Relaxed surfaces of Zr3ZnO (Cmcm)

Miller indices refer to the conventional cell with roughly a = 3.4 Å, b = 11.3 Å, c = 8.9 Å. A slab's termination, or an adsorbate's site, needn't be the most stable one. Unless it was free, the lattice is the bulk crystal's, which may come from another functional.

A (001) slab (2 O, 2 Zn and 6 Zr atoms), relaxed in RPBE with the first 5 atoms held:
10
Lattice="3.4312 0 0 1.7156 5.6856 0 0 0 22.1257" pbc="T T F"
Zr 3.431 4.159 6.386
O 1.716 5.654 6.574
Zr 1.716 1.44 7.07
Zn 3.431 2.867 8.893
Zr 1.716 5.121 8.893
Zr 1.716 1.502 10.755
O 3.431 0.014 11.09
Zr 3.431 4.202 11.564
Zr 3.431 0.543 13.292
Zn 1.716 2.923 13.513

A (001) slab (2 O, 2 Zn and 6 Zr atoms), relaxed in RPBE with the first 5 atoms held:
10
Lattice="3.4312 0 0 1.7156 5.6856 0 0 0 22.1257" pbc="T T F"
Zn 1.716 2.912 6.132
Zr 3.431 0.542 6.323
Zr 3.431 4.204 8.09
O 0 0 8.491
Zr 1.716 1.481 8.893
Zn 3.431 2.841 10.739
Zr 1.716 5.138 10.743
Zr 1.716 1.438 12.574
O 1.716 5.65 13.071
Zr 3.431 4.158 13.244

A (001) slab with H added as an adsorbate (1 H, 4 O, 4 Zn and 12 Zr atoms), relaxed in RPBE with the first 10 atoms held:
21
Lattice="1.7156 5.6856 0 -6.8623 0 0 0 0 22.1257" pbc="T T F"
Zn -5.147 2.912 6.132
Zn -1.716 2.912 6.132
Zr -3.431 0.542 6.323
Zr 0 0.542 6.323
Zr -3.431 4.204 8.09
Zr 0 4.204 8.09
O -3.431 0 8.491
O 0 0 8.491
Zr -5.147 1.481 8.893
Zr -1.716 1.481 8.893
Zn -3.426 2.837 10.742
Zn -0.004 2.847 10.742
Zr -5.131 5.132 10.739
Zr -1.732 5.141 10.737
Zr -5.139 1.426 12.565
Zr -1.711 1.436 12.57
O -1.705 5.617 13.063
O 1.697 5.66 13.062
Zr 0.001 4.157 13.248
Zr -3.438 4.173 13.256
H -5.149 3.101 13.941

A (001) slab with H added as an adsorbate (1 H, 4 O, 4 Zn and 12 Zr atoms), relaxed in RPBE with the first 10 atoms held:
21
Lattice="1.7156 5.6856 0 -6.8623 0 0 0 0 22.1257" pbc="T T F"
Zr -3.431 4.159 6.386
Zr 0 4.159 6.386
O -5.147 5.654 6.574
O -1.716 5.654 6.574
Zr -5.147 1.44 7.07
Zr -1.716 1.44 7.07
Zn -3.431 2.867 8.893
Zn 0 2.867 8.893
Zr -5.147 5.121 8.893
Zr -1.716 5.121 8.893
Zr -5.139 1.507 10.772
Zr -1.722 1.495 10.753
O -6.845 0.013 11.109
O -3.45 0.021 11.105
Zr 0.009 4.2 11.526
Zr -3.444 4.221 11.563
Zr -3.27 0.505 13.336
Zr -0.159 0.532 13.33
Zn -5.125 2.841 13.408
Zn -1.746 2.983 13.453
H -1.71 0.353 14.631
